Relaxed structures: F-43m ZnS(100) on Cm AlGa3N4(010) [wurtzite (11-20)]

4 cells of ZnS(100) on 1 of AlGa3N4(010), with [010] along [001]; the film is strained by +1.9% and −4.3% in the plane and +1.7% along its normal. The learned potential PET-MAD placed the film on the substrate, for up to three pairs of terminations. DFT then relaxed up to 6 Å on each side of the interface, with the rest of the substrate held and the rest of the film rigid, and the same atoms of each slab alone.

The strained slab of F-43m ZnS(100) alone (28 S and 28 Zn atoms), relaxed in r2SCAN+rVV10:
56
Lattice="5.4754 0 0 0.0009 10.2742 0 0 0 30.24" pbc="T T F"
Zn 1.935 4.438 6.667
Zn 1.935 9.575 6.667
S 0.42 0.76 6.885
S 3.453 2.981 6.882
S 0.421 5.897 6.884
S 3.453 8.118 6.883
Zn 1.939 1.868 8.313
Zn 4.676 4.437 8.27
Zn 1.939 7.005 8.313
Zn 4.676 9.574 8.27
S 3.302 0.565 9.669
S 0.573 3.171 9.668
S 3.302 5.703 9.668
S 0.572 8.308 9.668
Zn 4.675 1.868 11.018
Zn 1.938 4.437 11.04
Zn 4.675 7.005 11.018
Zn 1.937 9.573 11.04
S 0.566 0.582 12.391
S 3.304 3.151 12.391
S 0.566 5.719 12.391
S 3.304 8.288 12.391
Zn 1.935 1.866 13.755
Zn 4.673 4.435 13.755
Zn 1.935 7.003 13.755
Zn 4.673 9.572 13.755
S 3.303 0.582 15.12
S 0.566 3.151 15.12
S 3.304 5.719 15.12
S 0.566 8.288 15.12
Zn 4.672 1.866 16.485
Zn 1.935 4.435 16.485
Zn 4.673 7.003 16.485
Zn 1.935 9.572 16.485
S 0.566 0.582 17.85
S 3.304 3.151 17.85
S 0.566 5.719 17.85
S 3.304 8.288 17.85
Zn 1.935 1.867 19.193
Zn 4.673 4.435 19.214
Zn 1.935 7.004 19.193
Zn 4.673 9.572 19.214
S 3.298 0.601 20.573
S 0.572 3.133 20.573
S 3.298 5.738 20.573
S 0.573 8.27 20.573
Zn 1.934 4.437 21.924
Zn 1.935 9.574 21.924
Zn 4.671 1.869 21.965
Zn 4.672 7.006 21.965
S 0.42 0.414 23.353
S 3.453 3.326 23.355
S 0.421 5.551 23.353
S 3.453 8.464 23.355
Zn 1.937 1.871 23.573
Zn 1.937 7.008 23.573

The interface (12 Al, 36 Ga, 48 N, 28 S and 28 Zn atoms), relaxed in r2SCAN+rVV10:
152
Lattice="5.4754 0 0 0.0009 10.2742 0 0 0 51.2" pbc="T T F"
N 0.877 0.645 6.876
N 0.904 5.853 6.918
N 2.712 8.364 6.932
N 2.756 3.216 6.984
Ga 1.083 2.449 7.141
Ga 2.538 5.029 7.125
Ga 2.558 10.172 7.128
Al 1.093 7.612 7.159
Ga 5.45 0.002 8.444
Ga 5.462 5.155 8.445
N 3.646 0.691 8.485
Al 3.665 2.589 8.477
N 5.436 3.203 8.495
N 3.65 5.781 8.486
Ga 3.67 7.72 8.456
N 0.036 8.324 8.51
Ga 2.737 0.014 10.102
N 0.9 0.633 10.065
Ga 0.919 2.582 10.102
N 2.783 3.173 10.083
Ga 2.731 5.136 10.096
N 0.909 5.814 10.07
Al 0.922 7.716 10.102
N 2.714 8.336 10.078
N 3.658 0.689 11.659
Al 3.653 2.587 11.659
N 5.441 3.205 11.659
Ga 0.01 5.158 11.659
N 3.652 5.774 11.659
Ga 3.652 7.718 11.659
N 0.042 8.312 11.659
Ga 0.001 10.273 11.659
Ga 2.747 0.021 13.239
N 0.914 0.637 13.239
Ga 0.914 2.581 13.239
N 2.779 3.175 13.239
Ga 2.738 5.136 13.239
N 0.921 5.827 13.239
Al 0.916 7.724 13.239
N 2.704 8.342 13.239
N 3.658 0.689 14.82
Al 3.653 2.587 14.82
N 5.441 3.205 14.82
Ga 0.01 5.158 14.82
N 3.652 5.774 14.82
Ga 3.652 7.718 14.82
N 0.042 8.312 14.82
Ga 0.001 10.273 14.82
Ga 2.747 0.021 16.401
N 0.914 0.637 16.401
Ga 0.914 2.581 16.401
N 2.779 3.175 16.401
Ga 2.738 5.136 16.401
N 0.921 5.827 16.401
Al 0.916 7.724 16.401
N 2.704 8.342 16.401
N 3.658 0.689 17.982
Al 3.653 2.587 17.982
N 5.441 3.205 17.982
Ga 0.01 5.158 17.982
N 3.652 5.774 17.982
Ga 3.652 7.718 17.982
N 0.042 8.312 17.982
Ga 0.001 10.273 17.982
N 2.777 3.187 19.537
N 2.689 8.341 19.54
Ga 2.764 0.016 19.568
N 0.934 0.639 19.555
Ga 0.923 2.579 19.561
Ga 2.734 5.142 19.573
N 0.912 5.827 19.571
Al 0.901 7.733 19.562
Ga 0.043 0.017 21.146
N 3.7 0.686 21.135
Al 3.669 2.583 21.087
Ga 5.454 5.138 21.112
Ga 3.612 7.723 21.122
N 5.467 8.325 21.123
N 5.459 3.197 21.153
N 3.623 5.774 21.19
N 2.782 3.203 22.62
N 2.589 8.356 22.625
N 1.023 0.656 22.722
N 0.876 5.828 22.728
Al 0.812 7.716 22.714
Ga 2.846 0.026 22.774
Ga 0.948 2.593 22.781
Ga 2.677 5.139 22.789
Al 3.766 2.542 24.073
Ga 5.233 5.165 24.095
Ga 3.44 7.801 24.246
N 5.277 8.195 24.244
Ga 0.131 10.098 24.211
N 3.951 0.734 24.257
N 5.42 3.321 24.302
N 3.518 5.882 24.444
S 2.05 9.255 25.567
S 2.605 3.097 25.813
Zn 0.403 2.941 26.336
Zn 3.105 5.269 26.331
Zn 0.349 7.986 26.307
Zn 3.252 0.674 26.414
S 1.7 6.562 27.634
S 4.505 9.28 27.726
S 4.609 4.171 27.842
S 1.585 1.444 27.986
Zn 3.108 7.92 29.007
Zn 3.119 2.777 29.116
Zn 0.464 5.381 29.238
Zn 0.358 0.092 29.295
S 4.466 1.492 30.538
S 1.792 4.059 30.548
S 4.472 6.667 30.479
S 1.805 9.107 30.537
Zn 3.129 0.198 31.888
Zn 0.392 2.766 31.888
Zn 3.129 5.335 31.888
Zn 0.392 7.904 31.888
S 1.76 1.482 33.253
S 4.498 4.051 33.253
S 1.761 6.619 33.253
S 4.499 9.188 33.253
Zn 0.391 0.198 34.618
Zn 3.129 2.766 34.618
Zn 0.392 5.335 34.618
Zn 3.13 7.904 34.618
S 4.498 1.482 35.983
S 1.76 4.051 35.983
S 4.498 6.619 35.983
S 1.761 9.188 35.983
Zn 3.129 0.198 37.347
Zn 0.392 2.766 37.347
Zn 3.129 5.335 37.347
Zn 0.392 7.904 37.347
S 1.761 1.483 38.722
S 4.499 4.052 38.697
S 1.762 6.62 38.722
S 4.5 9.189 38.697
Zn 0.369 0.188 40.074
Zn 3.151 2.78 40.072
Zn 0.37 5.325 40.074
Zn 3.151 7.917 40.072
S 1.764 4.054 41.423
S 1.765 9.191 41.423
S 4.499 1.486 41.471
S 4.499 6.623 41.471
Zn 2.821 0.514 42.739
Zn 0.706 2.463 42.735
Zn 2.822 5.651 42.739
Zn 0.707 7.6 42.735
S 1.756 1.482 44.354
S 1.756 6.619 44.354

The strained slab of F-43m ZnS(100) alone (28 S and 28 Zn atoms), relaxed in r2SCAN+rVV10:
56
Lattice="5.4754 0 0 0.0009 10.2742 0 0 0 33.6" pbc="T T F"
S 1.788 4.045 7.046
S 1.784 9.19 7.048
Zn 0.74 3.075 8.676
Zn 2.835 5.014 8.678
Zn 0.742 8.213 8.677
Zn 2.837 10.153 8.679
S 4.525 4.043 9.946
S 4.525 9.181 9.947
S 1.786 1.477 10.003
S 1.787 6.614 10.002
Zn 0.392 0.202 11.349
Zn 3.18 2.75 11.349
Zn 0.393 5.339 11.348
Zn 3.181 7.887 11.349
S 4.522 1.475 12.72
S 1.785 4.044 12.698
S 4.523 6.612 12.719
S 1.786 9.18 12.698
Zn 3.153 0.19 14.07
Zn 0.416 2.759 14.07
Zn 3.154 5.327 14.07
Zn 0.416 7.896 14.07
S 1.784 1.475 15.434
S 4.522 4.043 15.434
S 1.785 6.612 15.434
S 4.523 9.18 15.434
Zn 0.415 0.19 16.799
Zn 3.153 2.759 16.799
Zn 0.416 5.327 16.799
Zn 3.154 7.896 16.799
S 4.522 1.475 18.164
S 1.785 4.043 18.164
S 4.523 6.612 18.164
S 1.785 9.18 18.164
Zn 3.153 0.19 19.529
Zn 0.416 2.759 19.529
Zn 3.154 5.327 19.529
Zn 0.416 7.896 19.529
S 1.785 1.475 20.903
S 4.523 4.045 20.878
S 1.786 6.612 20.903
S 4.524 9.182 20.878
Zn 0.393 0.18 22.255
Zn 3.175 2.772 22.253
Zn 0.394 5.317 22.255
Zn 3.175 7.909 22.253
S 1.788 4.047 23.605
S 1.789 9.184 23.605
S 4.523 1.479 23.652
S 4.523 6.616 23.652
Zn 2.845 0.506 24.92
Zn 0.73 2.456 24.916
Zn 2.846 5.643 24.92
Zn 0.731 7.593 24.916
S 1.78 1.475 26.535
S 1.78 6.612 26.535
